Relaxed structures from a DFT study of SiH3 adsorbed on Ni/Si-terminated NiSi(010) (axes b < a < c)

They can include metastable forms and reference structures, such as a clean host or a free molecule. Learned potentials proposed many of the starting structures, and made any amorphous part.

A slab (H3Ni40Si41), relaxed in rev-vdW-DF2 with the first 32 atoms held:
84
Lattice="11.2008 0 0 -5.6004 10.3126 0 0 0 22.5" pbc="T T F"
Ni 1.742 0.04 6
Ni 7.342 0.04 6
Si -0.473 0.931 6
Si 5.128 0.931 6
Ni 1.058 2.618 6
Ni 6.659 2.618 6
Si 3.273 3.509 6
Si 8.873 3.509 6
Ni 1.742 5.196 6
Ni 7.343 5.196 6
Si -0.473 6.087 6
Si 5.128 6.087 6
Ni 1.058 7.774 6
Ni 6.659 7.774 6
Si -2.328 8.666 6
Si 3.273 8.666 6
Si 2.328 1.647 7.682
Si 7.928 1.647 7.682
Ni -1.058 2.538 7.682
Ni 4.542 2.538 7.682
Si 0.473 4.225 7.682
Si 6.073 4.225 7.682
Ni -1.742 5.117 7.682
Ni 3.858 5.117 7.682
Si -3.273 6.803 7.682
Si 2.328 6.803 7.682
Ni -1.058 7.695 7.682
Ni 4.542 7.695 7.682
Si 0.473 9.382 7.682
Si 6.073 9.382 7.682
Ni -1.742 10.273 7.682
Ni 3.858 10.273 7.682
Ni 1.747 0.045 9.332
Ni 7.36 0.048 9.344
Si 5.158 0.931 9.328
Si -0.46 0.954 9.342
Si 3.255 3.517 9.333
Ni 1.745 5.206 9.348
Si -0.446 6.089 9.348
Si 5.13 6.096 9.346
Si -2.333 8.671 9.336
Ni 1.056 2.646 9.375
Ni 6.661 2.638 9.362
Si 8.869 3.522 9.36
Ni 7.334 5.208 9.396
Ni 1.068 7.782 9.366
Ni 6.655 7.784 9.362
Si 3.272 8.653 9.362
Si 2.325 1.585 11.006
Si 7.941 1.65 11.035
Ni 4.53 2.521 10.977
Ni -1.073 2.563 11.045
Ni -1.705 5.138 11.03
Ni 3.854 5.102 11.004
Si -3.234 6.826 11.031
Ni -1.052 7.712 11.004
Si 0.48 9.393 11.025
Si 6.053 9.377 11.021
Ni -1.708 10.268 11.002
Ni 3.871 10.29 10.991
Si 6.012 4.24 11.059
Si 0.505 4.259 11.106
Si 2.328 6.768 11.066
Ni 4.518 7.682 11.058
Ni 1.044 2.595 12.543
Ni 7.314 5.266 12.529
Ni 1.733 0.048 12.574
Ni 7.341 0.088 12.58
Ni 6.639 2.656 12.557
Si 3.148 3.378 12.567
Si 8.754 3.524 12.642
Ni 1.074 7.841 12.566
Ni 6.686 7.827 12.557
Si -0.419 0.872 12.669
Si 5.194 0.906 12.665
Si -0.38 6.109 12.655
Si 5.155 6.13 12.739
Si -2.376 8.654 12.676
Si 3.223 8.695 12.659
Ni 1.81 5.23 12.782
H 2.03 5.48 14.375
Si 3.63 5.696 14.515
H 4.042 4.456 15.25
H 3.581 6.831 15.494

A slab (H3Ni40Si41), relaxed in rev-vdW-DF2 with the first 32 atoms held:
84
Lattice="11.2008 0 0 -5.6004 10.3126 0 0 0 22.5" pbc="T T F"
Ni 1.742 0.04 6
Ni 7.342 0.04 6
Si -0.473 0.931 6
Si 5.128 0.931 6
Ni 1.058 2.618 6
Ni 6.659 2.618 6
Si 3.273 3.509 6
Si 8.873 3.509 6
Ni 1.742 5.196 6
Ni 7.343 5.196 6
Si -0.473 6.087 6
Si 5.128 6.087 6
Ni 1.058 7.774 6
Ni 6.659 7.774 6
Si -2.328 8.666 6
Si 3.273 8.666 6
Si 2.328 1.647 7.682
Si 7.928 1.647 7.682
Ni -1.058 2.538 7.682
Ni 4.542 2.538 7.682
Si 0.473 4.225 7.682
Si 6.073 4.225 7.682
Ni -1.742 5.117 7.682
Ni 3.858 5.117 7.682
Si -3.273 6.803 7.682
Si 2.328 6.803 7.682
Ni -1.058 7.695 7.682
Ni 4.542 7.695 7.682
Si 0.473 9.382 7.682
Si 6.073 9.382 7.682
Ni -1.742 10.273 7.682
Ni 3.858 10.273 7.682
Ni 1.742 0.059 9.345
Si 5.117 0.94 9.346
Ni 6.646 2.621 9.331
Si 8.846 3.524 9.331
Si -0.44 6.088 9.338
Ni 6.647 7.779 9.345
Si -2.356 8.686 9.328
Ni 7.351 0.046 9.36
Si -0.469 0.917 9.355
Ni 1.051 2.626 9.357
Si 3.259 3.521 9.354
Ni 1.757 5.213 9.378
Ni 7.328 5.216 9.398
Si 5.122 6.088 9.354
Ni 1.087 7.79 9.398
Si 3.279 8.67 9.357
Ni -1.056 7.716 10.94
Si 7.943 1.635 11.018
Ni -1.08 2.534 10.969
Ni 4.491 2.532 11.025
Si 0.441 4.214 11.024
Si 6.065 4.155 11.023
Ni -1.73 5.133 11.002
Ni 4.545 7.683 11.042
Si 0.434 9.434 11.018
Si 6.079 9.365 11.002
Ni -1.759 10.293 11.034
Si 2.282 1.615 11.074
Ni 3.891 5.123 11.077
Si 2.38 6.824 11.099
Si -3.251 6.862 11.053
Ni 3.89 10.251 11.076
Ni 7.394 5.201 12.502
Ni 1.013 7.856 12.526
Ni 7.29 0.119 12.575
Ni 1.004 2.643 12.586
Ni 6.683 2.633 12.577
Si 3.135 3.477 12.648
Ni 1.698 5.225 12.553
Si 5.318 6.015 12.646
Si -0.413 6.099 12.627
Ni -3.911 10.311 12.645
Si 5.163 0.939 12.708
Si -0.469 0.958 12.698
Si 8.834 3.454 12.663
Si -2.293 8.639 12.651
Ni 6.694 7.845 12.752
Si 3.147 8.724 12.76
H -4.77 9.184 13.626
H 4.334 6.304 13.998
Si 4.865 7.906 14.12
H 4.965 7.881 15.617

A slab (H3Ni40Si41), relaxed in rev-vdW-DF2 with the first 32 atoms held:
84
Lattice="11.2008 0 0 -5.6004 10.3126 0 0 0 22.5" pbc="T T F"
Ni 1.742 0.04 6
Ni 7.342 0.04 6
Si -0.473 0.931 6
Si 5.128 0.931 6
Ni 1.058 2.618 6
Ni 6.659 2.618 6
Si 3.273 3.509 6
Si 8.873 3.509 6
Ni 1.742 5.196 6
Ni 7.343 5.196 6
Si -0.473 6.087 6
Si 5.128 6.087 6
Ni 1.058 7.774 6
Ni 6.659 7.774 6
Si -2.328 8.666 6
Si 3.273 8.666 6
Si 2.328 1.647 7.682
Si 7.928 1.647 7.682
Ni -1.058 2.538 7.682
Ni 4.542 2.538 7.682
Si 0.473 4.225 7.682
Si 6.073 4.225 7.682
Ni -1.742 5.117 7.682
Ni 3.858 5.117 7.682
Si -3.273 6.803 7.682
Si 2.328 6.803 7.682
Ni -1.058 7.695 7.682
Ni 4.542 7.695 7.682
Si 0.473 9.382 7.682
Si 6.073 9.382 7.682
Ni -1.742 10.273 7.682
Ni 3.858 10.273 7.682
Si 3.256 3.525 9.34
Si 8.861 3.511 9.346
Ni 7.348 5.206 9.346
Si -0.468 6.111 9.349
Si 5.151 6.086 9.33
Ni 1.052 7.788 9.341
Ni 6.667 7.791 9.342
Si 3.248 8.677 9.331
Ni 1.754 0.049 9.37
Ni 7.335 0.047 9.375
Si -0.47 0.945 9.354
Si 5.127 0.925 9.363
Ni 1.059 2.628 9.361
Ni 6.654 2.626 9.36
Ni 1.738 5.22 9.374
Si -2.315 8.677 9.369
Ni 4.536 7.694 10.946
Si 2.357 1.641 11.046
Ni -1.088 2.552 11.035
Ni 4.539 2.57 10.998
Si 0.458 4.214 11.029
Si 6.07 4.244 11.035
Ni -1.738 5.136 10.999
Ni 3.873 5.143 11.014
Si -3.307 6.795 11.045
Si 6.042 9.384 11.016
Ni 3.846 10.288 11.021
Si 7.923 1.655 11.059
Si 2.332 6.855 11.07
Ni -1.083 7.681 11.083
Si 0.487 9.301 11.059
Ni -1.697 10.264 11.1
Ni 1.746 5.234 12.548
Ni 7.35 0.003 12.623
Ni 1.706 0.079 12.559
Si 5.245 0.991 12.625
Ni 1.064 2.653 12.569
Ni 6.675 2.691 12.59
Ni 7.317 5.247 12.603
Si -0.38 6.039 12.648
Ni 6.585 7.816 12.582
Si -0.409 0.919 12.664
Si 3.198 3.498 12.654
Si 8.812 3.535 12.678
Si 5.161 6.061 12.688
Si -2.494 8.634 12.652
Si 3.364 8.636 12.691
Ni 1.158 7.789 12.816
H 0.834 7.775 14.45
Si 0.743 9.396 14.473
H -0.7 9.591 14.844
H 1.581 9.755 15.656

A slab (H3Ni40Si41), relaxed in rev-vdW-DF2 with the first 32 atoms held:
84
Lattice="11.2008 0 0 -5.6004 10.3126 0 0 0 22.5" pbc="T T F"
Ni 1.742 0.04 6
Ni 7.342 0.04 6
Si -0.473 0.931 6
Si 5.128 0.931 6
Ni 1.058 2.618 6
Ni 6.659 2.618 6
Si 3.273 3.509 6
Si 8.873 3.509 6
Ni 1.742 5.196 6
Ni 7.343 5.196 6
Si -0.473 6.087 6
Si 5.128 6.087 6
Ni 1.058 7.774 6
Ni 6.659 7.774 6
Si -2.328 8.666 6
Si 3.273 8.666 6
Si 2.328 1.647 7.682
Si 7.928 1.647 7.682
Ni -1.058 2.538 7.682
Ni 4.542 2.538 7.682
Si 0.473 4.225 7.682
Si 6.073 4.225 7.682
Ni -1.742 5.117 7.682
Ni 3.858 5.117 7.682
Si -3.273 6.803 7.682
Si 2.328 6.803 7.682
Ni -1.058 7.695 7.682
Ni 4.542 7.695 7.682
Si 0.473 9.382 7.682
Si 6.073 9.382 7.682
Ni -1.742 10.273 7.682
Ni 3.858 10.273 7.682
Ni 1.762 0.043 9.347
Si -0.448 0.943 9.331
Si 5.144 0.922 9.348
Ni 6.654 2.629 9.348
Si 3.257 3.525 9.346
Si 5.151 6.093 9.337
Ni 1.044 7.787 9.344
Si 3.243 8.67 9.335
Ni 7.336 0.045 9.373
Ni 1.059 2.633 9.359
Si 8.865 3.523 9.35
Ni 1.73 5.218 9.39
Ni 7.353 5.208 9.36
Si -0.481 6.101 9.357
Ni 6.67 7.787 9.351
Si -2.314 8.657 9.371
Si 2.348 1.623 11.03
Si 7.929 1.652 11.032
Ni -1.086 2.54 11.017
Ni 4.533 2.532 10.998
Si 0.436 4.217 11.042
Si 6.051 4.221 11.027
Ni 3.877 5.142 11.002
Ni 4.532 7.713 10.971
Si 6.062 9.394 11.013
Ni -1.71 10.268 11.034
Ni 3.878 10.296 10.978
Ni -1.738 5.126 11.056
Si -3.286 6.798 11.058
Si 2.327 6.857 11.064
Ni -1.07 7.681 11.095
Si 0.507 9.305 11.099
Ni 1.06 2.639 12.55
Ni 1.776 5.219 12.491
Ni 1.703 0.085 12.579
Ni 7.385 0.077 12.577
Si 5.237 0.912 12.636
Ni 6.651 2.658 12.575
Si 3.197 3.478 12.624
Ni 7.309 5.221 12.576
Si 5.189 6.072 12.647
Ni 6.611 7.83 12.573
Si -2.462 8.671 12.644
Si -0.431 0.915 12.669
Si 8.775 3.487 12.664
Si -0.373 6.04 12.675
Si 3.303 8.687 12.658
Ni 1.165 7.81 12.794
H 0.855 8.133 14.424
Si -0.152 6.943 14.78
H -1.294 7.694 15.384
H 0.558 6.13 15.812

A slab (H3Ni40Si41), relaxed in rev-vdW-DF2 with the first 32 atoms held:
84
Lattice="11.2008 0 0 -5.6004 10.3126 0 0 0 22.5" pbc="T T F"
Ni 1.742 0.04 6
Ni 7.342 0.04 6
Si -0.473 0.931 6
Si 5.128 0.931 6
Ni 1.058 2.618 6
Ni 6.659 2.618 6
Si 3.273 3.509 6
Si 8.873 3.509 6
Ni 1.742 5.196 6
Ni 7.343 5.196 6
Si -0.473 6.087 6
Si 5.128 6.087 6
Ni 1.058 7.774 6
Ni 6.659 7.774 6
Si -2.328 8.666 6
Si 3.273 8.666 6
Si 2.328 1.647 7.682
Si 7.928 1.647 7.682
Ni -1.058 2.538 7.682
Ni 4.542 2.538 7.682
Si 0.473 4.225 7.682
Si 6.073 4.225 7.682
Ni -1.742 5.117 7.682
Ni 3.858 5.117 7.682
Si -3.273 6.803 7.682
Si 2.328 6.803 7.682
Ni -1.058 7.695 7.682
Ni 4.542 7.695 7.682
Si 0.473 9.382 7.682
Si 6.073 9.382 7.682
Ni -1.742 10.273 7.682
Ni 3.858 10.273 7.682
Si -0.471 0.941 9.349
Ni 6.656 2.624 9.342
Si 3.247 3.495 9.347
Ni 7.36 5.198 9.345
Si -0.45 6.079 9.341
Si 5.164 6.113 9.328
Ni 1.059 7.787 9.345
Si -2.34 8.695 9.346
Si 3.27 8.678 9.348
Ni 1.736 0.066 9.365
Ni 7.345 0.051 9.357
Si 5.126 0.933 9.359
Ni 1.052 2.624 9.359
Si 8.876 3.499 9.36
Ni 1.744 5.197 9.369
Ni 6.668 7.81 9.381
Si 7.911 1.649 11.041
Ni 4.522 2.541 11.008
Si 6.063 4.214 11.016
Ni -1.704 5.112 11.028
Ni 3.878 5.146 10.954
Si -3.25 6.767 11.022
Si 2.341 6.821 11.025
Ni -1.059 7.692 10.98
Ni 4.534 7.717 11.023
Si 0.466 9.379 11.035
Ni 3.857 10.275 11.025
Si 2.299 1.632 11.109
Ni -1.072 2.54 11.066
Si 0.499 4.17 11.082
Si -5.122 9.43 11.099
Ni -1.737 10.284 11.06
Ni 6.664 7.774 12.538
Ni 7.34 0.072 12.581
Si -0.498 0.928 12.647
Ni 6.642 2.666 12.588
Si 3.287 3.574 12.632
Ni 7.317 5.222 12.572
Ni 1.769 5.253 12.567
Si 5.178 6.056 12.643
Ni 1.056 7.813 12.577
Si -2.4 8.579 12.627
Si 5.221 0.912 12.662
Si 8.776 3.501 12.675
Si -0.386 6.075 12.654
Si 3.188 8.639 12.67
Ni 1.775 0.041 12.753
Ni 1.142 2.688 12.76
H 2.097 0.295 14.428
H 1.105 2.651 14.522
Si 0.726 1.114 14.563
H 0.247 0.849 15.947

A slab (H3Ni40Si41), relaxed in rev-vdW-DF2 with the first 32 atoms held:
84
Lattice="11.2008 0 0 -5.6004 10.3126 0 0 0 22.5" pbc="T T F"
Ni 1.742 0.04 6
Ni 7.342 0.04 6
Si -0.473 0.931 6
Si 5.128 0.931 6
Ni 1.058 2.618 6
Ni 6.659 2.618 6
Si 3.273 3.509 6
Si 8.873 3.509 6
Ni 1.742 5.196 6
Ni 7.343 5.196 6
Si -0.473 6.087 6
Si 5.128 6.087 6
Ni 1.058 7.774 6
Ni 6.659 7.774 6
Si -2.328 8.666 6
Si 3.273 8.666 6
Si 2.328 1.647 7.682
Si 7.928 1.647 7.682
Ni -1.058 2.538 7.682
Ni 4.542 2.538 7.682
Si 0.473 4.225 7.682
Si 6.073 4.225 7.682
Ni -1.742 5.117 7.682
Ni 3.858 5.117 7.682
Si -3.273 6.803 7.682
Si 2.328 6.803 7.682
Ni -1.058 7.695 7.682
Ni 4.542 7.695 7.682
Si 0.473 9.382 7.682
Si 6.073 9.382 7.682
Ni -1.742 10.273 7.682
Ni 3.858 10.273 7.682
Ni 1.756 0.04 9.347
Si -0.441 0.953 9.325
Ni 1.062 2.64 9.344
Si 8.888 3.518 9.347
Ni 7.357 5.196 9.331
Si 5.157 6.105 9.331
Si 3.242 8.662 9.339
Ni 7.315 0.05 9.397
Si 5.125 0.937 9.356
Ni 6.653 2.628 9.359
Si 3.274 3.496 9.358
Ni 1.751 5.2 9.356
Si -0.458 6.1 9.354
Ni 1.044 7.793 9.378
Ni 6.676 7.8 9.397
Si -2.318 8.664 9.357
Ni 3.856 10.295 10.933
Si 2.324 1.632 11.001
Si 7.964 1.696 11.018
Ni -1.043 2.553 11.035
Si 6.056 4.214 11.015
Ni -1.691 5.113 11.027
Ni 3.882 5.12 10.965
Si -3.268 6.735 11.024
Si 2.358 6.794 11.025
Ni 4.529 7.706 11.008
Ni -1.742 10.262 11.04
Ni 4.513 2.512 11.077
Si 0.514 4.193 11.072
Ni -1.092 7.699 11.082
Si 0.422 9.397 11.097
Si 6.047 9.437 11.054
Ni 7.389 0.117 12.525
Ni 6.605 7.78 12.507
Ni 1.111 2.58 12.644
Ni 6.707 2.698 12.576
Ni 1.793 5.219 12.585
Ni 7.316 5.21 12.574
Ni 1.102 7.802 12.554
Si -2.518 8.593 12.649
Si 3.216 8.676 12.636
Ni 1.707 0.111 12.748
Si 10.693 0.897 12.652
Si 3.272 3.541 12.692
Si 8.835 3.518 12.702
Si 5.163 6.032 12.667
Si -0.338 6.054 12.657
Si 5.255 0.985 12.755
H 1.958 1.444 13.633
H -1.538 8.884 14.004
Si 3.537 0.176 14.117
H 3.426 0.155 15.613
